Relaxed structures: amorphous Ge26Te35Se32S7

A learned potential made each cell by melting and quenching, and DFT then relaxed it at 0 K.

A cell of the glass, with its volume free (26 Ge, 7 S, 32 Se and 35 Te atoms), relaxed in r2SCAN+rVV10:
100
Lattice="14.7834 0 0 0 14.7834 0 0 0 14.7834" pbc="T T T"
Ge 12.349 14.361 0.121
S 14.52 2.878 0.189
Te 6.415 9.729 0.416
Ge 1.969 6.424 0.947
Te 2.499 11.633 1.001
Te 7.914 6.529 1.243
Se 8.14 11.421 1.236
Se 14.437 13.928 1.247
Se 3.933 7.763 1.516
S 13.929 8.743 1.545
Ge 3.722 1.32 1.719
Te 9.215 2.558 1.729
Ge 14.777 1.389 1.866
Ge 11.235 0.902 1.954
Te 5.136 3.549 1.956
Se 11.745 5.6 1.95
Te 5.468 14.215 2.476
Ge 3.101 9.714 2.665
Ge 13.559 6.895 2.751
Ge 9.91 6.825 2.853
Te 0.806 5.285 2.961
Se 10.273 9.191 2.985
Se 12.891 2.19 3.084
Se 1.908 1.4 3.289
Se 10.417 13.808 3.311
Te 5.3 10.501 3.999
S 1.583 8.874 4.07
Se 13.255 11.183 4.135
Te 8.209 1.144 4.353
Te 6.07 2.989 4.481
Ge 11.862 9.308 4.707
Ge 12.192 13.256 4.744
Te 4.845 6.345 4.936
S 13.187 7.506 4.867
Se 4.88 14.588 4.948
Se 9.223 6.223 5.048
Se 13.928 14.642 5.418
Se 8.134 11.85 5.471
Se 1.876 12.262 5.503
Ge 4.244 12.424 5.64
Te 10.997 4.537 5.786
Ge 4.891 8.677 5.986
Ge 1.627 9.914 6.083
Te 1.349 3.439 6.305
Te 9.457 2.39 6.496
Se 10.898 9.148 6.858
Ge 14.182 12.503 6.92
Ge 9.912 11.257 6.953
Se 11.398 13.103 7.036
S 6.735 8.824 7.218
Te 2.058 0.991 7.301
S 3.241 9.131 7.395
Se 14.569 9.691 7.443
Ge 6.946 11.045 7.393
Te 4.939 5.303 7.478
Te 14.482 6.806 7.89
Se 5.02 12.315 7.905
Te 13.989 3.92 7.999
Te 7.589 5.505 8.198
Se 5.82 2.205 8.844
Se 8.707 11.114 8.989
Ge 3.495 1.872 9.275
Te 12.674 0.645 9.424
Te 0.181 13.732 9.401
Se 1.098 7.14 9.99
Te 9.751 2.008 10.191
Se 2.733 3.906 10.252
Te 10.516 6.553 10.393
Te 12.551 9.695 10.467
Se 7.451 13.997 10.481
Te 11.622 4.035 10.634
Se 3.697 0.085 10.833
Te 7.332 6.607 10.817
Ge 5.922 0.97 10.876
Te 5.526 9.72 10.904
Te 0.587 2.93 11.191
Te 4.617 7.124 11.262
Ge 11.46 13.873 11.319
Te 13.703 12.04 11.392
Ge 14.328 8.05 11.537
Se 3.769 11.168 11.955
Se 8.746 11.225 12.316
Ge 8.914 1.852 12.719
Ge 7.743 13.311 12.743
Se 12.805 0.52 12.789
Se 6.54 2.279 12.77
Se 0.945 9.26 13.074
Te 13.321 6.275 13.191
Te 9.333 7.017 13.529
Ge 1.533 2.833 13.657
S 9.21 14.638 13.769
Se 5.732 13.608 14.047
Te 3.02 0.764 14.078
Te 10.332 3.493 14.084
Te 3.188 4.864 14.053
Ge 4.644 11.438 14.186
Se 10.909 8.843 14.271
Ge 9.836 10.969 14.384
Ge 0.16 7.682 14.634
Se 11.961 11.979 14.766

A cell of the glass, with its volume free (26 Ge, 7 S, 32 Se and 35 Te atoms), relaxed in r2SCAN+rVV10:
100
Lattice="14.7905 0 0 0 14.7905 0 0 0 14.7905" pbc="T T T"
Se 3.208 1.565 0.193
Se 2.946 12.335 0.208
Se 14.468 3.1 0.375
Se 8.095 3.428 0.459
Se 13.574 11.63 0.451
Ge 1.797 14.422 0.53
Ge 7.713 5.757 0.881
Se 12.047 0.25 0.979
Te 14.533 7.685 1.089
Ge 5.477 8.232 1.258
S 5.646 6.04 1.706
Se 3.257 8.904 1.811
Se 10.799 9.232 1.845
Ge 11.009 6.84 1.875
Ge 13.114 9.808 1.912
S 6.069 11.337 1.998
Te 9.512 12.444 1.986
Ge 13.485 13.435 2.02
Ge 3.825 11.222 2.202
Te 8.95 0.336 2.286
Se 0.734 14.508 2.643
Se 6.815 9.419 2.795
Te 4.974 14.42 2.841
Se 9.046 6.009 2.878
Te 13.193 6.133 3.059
Te 4.072 3.166 3.304
Te 12.473 2.715 4.087
Ge 7.235 14.521 4.12
Te 6.681 3.537 4.234
Te 2.545 6.157 4.169
S 2.929 11.528 4.23
Te 12.353 12.558 4.237
Te 13.978 10.316 4.307
Ge 3.941 13.405 4.983
Te 7.698 12.174 5.141
Se 0.866 7.547 5.55
Te 2.647 3.746 5.563
Se 2.461 0.338 5.753
Te 11.303 0.962 5.855
Te 6.882 1.475 6.034
Te 13.65 4.294 6.002
Te 5.651 6.517 6.16
Te 11.82 6.289 6.508
Te 13.447 14.287 6.711
Te 5.677 12.874 6.915
Te 4.428 8.703 7.293
Se 8.89 8.332 7.407
Te 1.364 11.919 7.396
Te 10.3 11.721 7.528
Ge 2.106 7.602 7.589
Se 8.494 4.428 7.95
Ge 7.45 6.554 8.038
Ge 1.92 14.411 7.977
Se 1.587 5.28 8.196
Ge 10.688 5.168 8.575
Te 12.221 10.053 8.622
Te 14.696 0.985 8.816
Se 11.925 3.278 9.238
Se 5.01 3.899 9.233
Se 0.622 8.557 9.201
Te 4.077 0.07 9.338
Te 10.027 1.418 9.284
Ge 10.143 8.684 9.418
Ge 1.514 10.742 9.699
Te 7.82 13.989 9.924
Ge 9.699 12.159 10.026
Ge 2.953 4.741 10.102
S 6.778 7.055 10.145
Se 10.673 6.64 10.487
Te 3.993 10.76 10.57
Ge 6.39 4.973 10.856
Se 8.809 10.095 10.873
Se 3.243 6.802 11.233
S 0.134 11.587 11.217
Te 11.894 12.958 11.189
Te 1.485 2.947 11.366
S 8.218 3.793 11.374
Ge 14.115 9.375 11.548
Te 3.614 13.292 11.545
Ge 10.909 0.531 11.573
Se 14.148 5.938 12.176
Se 12.532 2.121 12.284
Ge 7.46 14.527 12.496
S 5.878 1.292 12.726
Ge 1.537 6.67 12.887
Se 5.305 4.843 12.961
Se 12.086 9.361 13.055
Ge 7.008 3.201 13.155
Se 9.39 0.707 13.411
Se 0.338 14.348 13.429
Te 1.313 9.153 13.48
Se 6.713 12.553 13.606
Ge 12.873 7.263 13.731
Se 5.934 8.581 13.768
Te 8.311 7.568 13.886
Ge 1.728 3.205 13.99
Te 8.999 11.666 14.143
Ge 13.55 1.158 14.192
Se 11.082 5.879 14.447
Se 2.359 5.384 14.753

A cell of the glass, with its volume free (26 Ge, 7 S, 32 Se and 35 Te atoms), relaxed in r2SCAN+rVV10:
100
Lattice="14.9036 0 0 0 14.9036 0 0 0 14.9036" pbc="T T T"
Ge 0.37 2.413 0.29
Se 11.294 10.029 0.62
Ge 10.301 5.355 0.781
S 6.31 8.976 0.799
S 14.759 4.515 0.88
Te 7.809 0.331 1.055
Te 3.705 4.623 1.19
Ge 12.645 8.165 1.223
Te 5.135 0.857 1.422
Ge 8.172 7.939 1.513
Ge 13.792 0.249 1.925
Te 8.556 3.937 2.039
Te 4.3 11.969 2.233
Te 14.192 12.618 2.157
Se 1.023 1.283 2.272
Ge 9.645 9.769 2.311
Se 11.74 6.335 2.397
Se 8.344 11.739 2.422
Te 3.691 6.994 2.531
Ge 6.328 10.435 2.495
Se 11.712 1.013 2.841
Se 14.204 8.952 2.865
Te 4.991 3.021 3.133
Te 7.783 6.207 3.428
Se 12.064 12.273 3.519
Ge 12.641 10.087 4.313
Te 14.066 3.676 4.445
Se 10.476 9.148 4.471
Se 6.362 9.198 4.541
Te 2.369 6.001 4.767
Te 3.619 11.82 5.018
Ge 11.739 0.763 5.224
Te 4.76 0.879 5.623
Se 7.687 2.993 5.578
Se 9.722 14.473 5.699
Te 6.222 11.486 5.827
Se 13.617 14.333 5.896
Te 1.337 2.902 6.012
Te 4.725 5.185 6.019
Se 11.049 4.936 6.079
Ge 12.328 2.978 6.205
Se 13.956 10.151 6.295
Te 2.56 8.677 6.403
Ge 8.334 1.094 6.875
Ge 9.054 4.195 7.116
Ge 0.031 0.943 7.172
Ge 4.021 2.94 7.288
Se 14.204 6.153 7.543
Se 10.792 8.23 7.46
Te 6.273 14.49 7.519
Se 7.962 6.124 7.958
Ge 12.306 9.98 8.028
Te 3.211 10.923 8.082
Se 1.682 14.556 8.297
Te 1.578 6.943 8.371
Te 11.162 12.225 8.529
Te 13.377 2.525 8.633
Se 9.411 2.366 8.659
Se 5.919 3.063 8.828
Ge 12.415 7.119 8.832
Te 7.999 9.885 8.895
Se 0.896 10.772 9.152
Ge 11.434 0.686 9.392
Te 2.208 3.543 9.82
Ge 0.535 13.022 9.773
S 13.167 8.974 9.859
Se 11.355 5.426 10.139
Ge 9.092 6.248 10.091
Se 4.872 6.551 10.244
Te 6.009 11.261 10.179
Te 12.915 13.072 10.478
Se 8.546 14.515 10.53
Ge 4.47 2.455 10.568
Te 3.915 14.803 10.953
Te 9.074 8.657 11.11
S 8.238 4.607 11.391
S 11.417 1.681 11.488
Ge 7.32 12.864 11.739
Ge 6.143 5.247 11.784
Se 14.234 4.362 12.001
Ge 1.705 4.231 12.291
Te 1.083 13.358 12.336
Ge 9.771 0.482 12.402
Ge 4.113 7.329 12.391
S 5.135 3.371 12.496
Se 3.89 9.694 12.626
Te 14.857 10.884 12.935
Te 5.429 14.051 13.103
Te 8.897 11.456 13.231
Se 2.093 6.406 13.258
S 5.926 6.619 13.52
Se 2.214 2.36 13.743
Te 10.712 13.438 13.903
Te 8.476 2.126 13.972
Se 11.373 4.103 14.012
Se 13.601 7.567 14.046
Ge 13.476 5.179 14.081
Te 2.082 9.979 14.393
Se 9.121 7 14.471
Se 13.476 0.974 14.569

A cell of the glass, with its volume free (26 Ge, 7 S, 32 Se and 35 Te atoms), relaxed in r2SCAN+rVV10:
100
Lattice="14.7453 0 0 0 14.7453 0 0 0 14.7453" pbc="T T T"
Te 8.504 14.354 0.168
Se 8.811 5.348 0.332
Ge 6.109 0.759 0.454
Te 1.221 8.835 0.735
Ge 7.314 7.108 0.78
Se 6.405 11.51 0.896
Se 3.287 3.159 0.986
Te 3.939 10.067 1.097
Te 1.774 5.165 1.172
Te 10.763 1.631 1.623
Se 7.106 2.631 1.611
Ge 12.203 14.214 1.564
S 4.499 14.673 1.763
Se 12.997 2.945 1.942
S 11.389 7.769 1.877
Se 5.399 6.274 2.016
Te 10.942 12.014 2.135
Ge 5.186 3.821 2.235
Se 7.888 8.854 2.246
Ge 5.484 12.826 2.596
Se 14.11 14.226 2.971
Ge 9.679 7.768 3.348
Te 14.617 9.729 3.271
Te 3.463 11.463 3.501
Ge 0.981 4.776 3.637
Se 13.514 5.655 3.568
Ge 13.914 1.724 3.735
Se 7.428 13.245 3.905
Te 8.912 5.434 4.331
Ge 6.354 6.084 4.322
Se 1.323 2.526 4.35
Se 5.045 4.093 4.618
Ge 14.606 7.461 4.683
Se 1.988 6.42 5.04
Te 10.103 9.612 5.102
Te 13.135 11.298 5.304
Te 5.65 8.283 5.447
Te 8.635 1.682 5.481
S 12.522 1.809 5.488
Se 4.62 0.158 5.79
Ge 6.974 14.459 5.933
Te 0.258 13.219 6.245
Se 1.693 9.862 6.599
Se 13.328 7.599 6.665
Se 10.951 13.408 6.691
Ge 12.948 14.74 6.742
Te 9.735 7.683 7.229
Ge 14.11 9.75 7.213
Se 3.707 3.719 7.57
Ge 4.205 1.365 7.791
Ge 9.139 2.668 7.829
Se 11.208 4.016 7.812
Te 4.82 7.134 7.828
Se 14.727 4.146 7.931
Te 7.531 12.784 7.879
Se 7.623 4.392 8.368
Se 2.048 0.723 8.595
Ge 9.783 13.817 8.73
Ge 1.857 3.11 8.937
Ge 2.3 9.612 8.892
Se 13.285 0.603 9.003
Se 10.431 9.394 8.985
Ge 13.019 2.944 9.052
Te 4.841 9.857 9.123
S 5.913 1.143 9.171
Ge 7.952 9.639 9.27
S 9.661 1.223 9.436
Se 1.202 7.555 9.398
Ge 10.193 5.963 9.521
Te 13.322 10.811 9.46
Ge 5.917 3.375 9.829
Te 1.2 11.888 9.813
S 12.37 6.515 10.293
Se 7.521 7.339 10.36
Te 4.362 12.519 10.429
Te 10.805 12.907 10.881
Te 4.333 5.545 11.159
Se 13.187 2.974 11.434
S 9.816 4.612 11.38
Te 2.295 3.702 11.456
Se 7.81 10.801 11.576
Ge 11.963 4.978 11.811
Te 0.565 7.721 11.832
Te 1.557 0.015 12.202
Te 8.909 0.429 12.256
Te 7.208 2.838 12.339
Ge 7.934 8.609 12.262
Ge 1.759 12.111 12.528
Te 4.996 1.282 12.938
Te 3.098 7.442 12.89
Se 10.289 8.192 12.886
Te 4.265 11.674 13.117
Te 12.668 9.878 13.568
Se 6.149 8.124 13.782
Te 13.118 13.989 13.827
Se 12.523 5.434 14.099
Te 10.625 11.709 14.153
Se 0.569 0.531 14.474
Ge 10.67 6.765 14.737
Te 0.03 11.447 14.665

A cell of the glass, with its volume free (26 Ge, 7 S, 32 Se and 35 Te atoms), relaxed in r2SCAN+rVV10:
100
Lattice="14.739 0 0 0 14.739 0 0 0 14.739" pbc="T T T"
Ge 1.905 3.063 0.117
Se 6.12 6.461 0.18
Se 4.889 10.059 0.299
S 11.061 11.206 0.345
Te 10.572 7.381 0.36
Ge 8.877 10.578 0.546
Ge 1.34 13.695 0.68
Se 2.264 6.953 0.898
Ge 4.45 7.872 1.133
Ge 0.601 10.321 1.329
Se 3.587 13.472 1.499
Te 0.436 1.227 1.624
S 14.52 12.379 1.596
Se 7.933 2.087 1.85
Se 13.602 8.831 1.867
Te 8.146 12.802 1.863
Se 11.719 14.643 1.855
Ge 3.878 11.175 2.122
Ge 9.493 3.849 2.176
Ge 10.845 12.452 2.183
Se 8.533 9.071 2.398
Ge 6.106 5.723 2.458
Te 4.561 3.619 2.585
S 2.157 10.029 2.911
Se 11.461 3.325 3.46
Se 4.91 7.542 3.464
Ge 7.447 10.886 3.598
Te 8.415 5.661 3.679
Te 0.591 3.948 3.791
Ge 11.191 1.023 3.908
Te 2.178 1.52 3.98
Ge 12.989 9.617 4.032
Ge 6.623 2.608 4.05
Se 5.126 11.091 4.139
Te 5.534 0.136 4.318
Se 11.463 11.486 4.258
Se 8.993 0.347 4.387
Te 11.922 7.302 4.633
Te 2.729 5.243 4.875
Te 2.43 13.398 5.103
S 8.299 11.859 5.441
Se 14.697 12.76 5.617
Se 12.662 0.517 5.693
Se 7.596 8.369 5.877
Te 0.042 10.22 5.882
Te 0.799 6.799 6.299
Te 5.971 5.001 6.45
Ge 8.828 0.437 6.765
Se 13.019 4.041 6.783
Ge 8.582 10.223 6.944
Te 6.227 0.21 7.019
Te 2.475 2.631 6.96
Ge 11.334 7.725 7.12
Ge 11.919 2.01 7.437
S 9.678 2.38 7.48
Ge 6.01 7.425 7.467
Te 4.081 9.181 7.46
Se 10.907 10.038 7.451
S 9.825 6.176 7.618
Se 10.139 13.444 7.768
Te 2.745 14.676 7.861
Te 4.679 3.598 8.484
Te 2.318 7.374 8.584
Se 13.2 7.496 8.586
Ge 13.212 5.119 8.886
Se 7.43 10.796 8.948
Te 13.619 13.205 8.906
Ge 8.571 12.819 9.429
Te 13.298 1.108 9.505
Se 0.693 4.645 9.586
Te 2.021 12.024 9.71
Se 6.622 7.37 9.775
S 6.959 14.344 9.839
Ge 9.955 5.997 9.87
Te 0.085 10.075 10.203
Te 7.527 5.015 10.272
Te 2.719 1.443 10.406
Se 11.648 4.336 10.454
Te 4.321 10.956 10.831
Te 10.416 8.194 11.065
Te 12.871 11.744 11.221
Se 9.121 2.368 11.328
Se 9.706 13.054 11.512
Ge 8.234 0.196 11.61
Te 3.7 7.631 11.886
Ge 0.805 4.857 11.978
Te 3.393 4.874 12.342
Ge 3.184 0.004 12.525
Se 14.486 6.856 12.736
Te 4.987 12.815 12.805
Te 14.63 2.736 13.079
Ge 8.7 7.55 13.09
Se 1.082 13.689 13.077
Se 8.084 10.019 13.202
Ge 1.709 7.92 13.545
Se 7.089 0.301 13.654
Te 8.124 2.762 13.794
Se 1.113 10.208 13.773
Se 3.804 1.589 14.165
Te 10.412 4.643 14.567

A cell of the glass, with its volume free (26 Ge, 7 S, 32 Se and 35 Te atoms), relaxed in r2SCAN+rVV10:
100
Lattice="14.7587 0 0 0 14.7587 0 0 0 14.7587" pbc="T T T"
Te 4.801 0.884 0.068
Te 6.086 8.958 0.225
Te 12.859 13.864 0.249
Te 10.181 13.059 0.566
Ge 2.69 0.139 1.371
S 10.679 3.788 1.443
Te 12.216 7.121 1.353
Ge 14.055 5.278 1.529
Te 0.709 10.381 1.467
Te 6.597 11.67 1.529
Ge 8.491 4.234 1.599
Se 7.918 6.537 1.67
Se 1.424 6.301 1.968
Ge 13.799 12.291 2.125
Se 4.498 8.163 2.165
Te 6.711 14.573 2.227
Se 1.756 2.153 2.251
Ge 13.618 8.9 2.587
Se 4.613 4.356 2.926
Ge 5.859 6.388 2.854
Se 2.956 13.176 2.96
Te 11.816 10.814 3.177
S 13.594 3.983 3.291
Te 13.973 14.544 3.392
S 7.771 3.258 3.473
Ge 11.38 3.998 3.567
Te 10.074 0.223 3.751
Ge 2.597 5.293 3.837
Ge 4.884 14.074 4.013
S 7.773 9.369 4.301
Ge 7.673 11.672 4.383
Ge 2.246 1.797 4.537
Se 14.056 7.738 4.592
Se 10.384 5.856 4.737
Ge 4.482 10.016 4.979
Se 4.539 1.424 5.074
Ge 8.301 4.749 5.097
Te 11.398 2.057 5.292
S 1.769 3.847 5.343
Se 6.432 6.324 5.263
Se 3.19 7.045 5.346
Se 2.102 10.675 5.636
Se 5.488 12.371 5.601
Ge 1.275 8.491 5.671
Te 13.05 11.351 5.706
Te 0.748 14.749 5.737
Te 8.27 0.077 5.906
Ge 7.301 8.485 6.287
Te 11.047 9.378 6.432
Te 9.152 12.249 6.501
Se 7.829 3.336 6.935
Se 5.411 9.373 7.298
Se 9 7.645 7.638
Te 14.02 1.939 7.936
Se 0.573 7.877 7.867
Te 5.73 4.545 8.065
Te 4.163 0.252 8.566
Se 13.647 11.563 8.553
Se 2.626 11.281 8.784
Te 6.898 0.582 8.968
Ge 0.656 9.958 8.955
Te 11.478 10.256 9.062
Te 10.542 0.074 9.254
Te 1.034 0.854 9.772
Ge 6.722 3.021 9.91
Se 12.874 3.256 9.953
Te 3.272 6.092 10.136
Se 6.216 12.004 10.156
Te 8.57 9.034 10.588
Se 8.847 3.753 10.757
Se 1.118 4.859 10.844
Se 12.443 6.673 10.799
Ge 12.201 1.22 10.917
Te 10.548 12.744 11.021
Ge 4.565 13.856 10.959
Se 0.865 9.202 11.185
Te 2.491 12.11 11.241
Se 13.98 14.4 11.207
Se 5.257 2.757 11.759
Ge 10.565 7.788 11.838
Ge 4.645 5.034 12.062
Ge 13.746 8.146 12.121
S 6.459 6.344 12.166
Ge 6.961 12.423 12.304
Ge 8.102 4.915 12.685
Te 2.529 1.294 12.826
Se 7.588 14.701 12.83
Se 11.124 1.571 13.041
Ge 9.902 14.277 13.038
Te 11.887 9.695 13.085
Te 4.063 9.873 13.109
Te 8.414 10.359 13.133
Ge 1.053 5.356 13.196
Se 9.858 6.247 13.556
S 0.366 7.418 13.772
Te 4.813 12.42 13.938
Te 1.233 14 14.187
Se 14.255 3.909 14.312
Te 3.395 5.168 14.295
Se 7.456 3.332 14.416
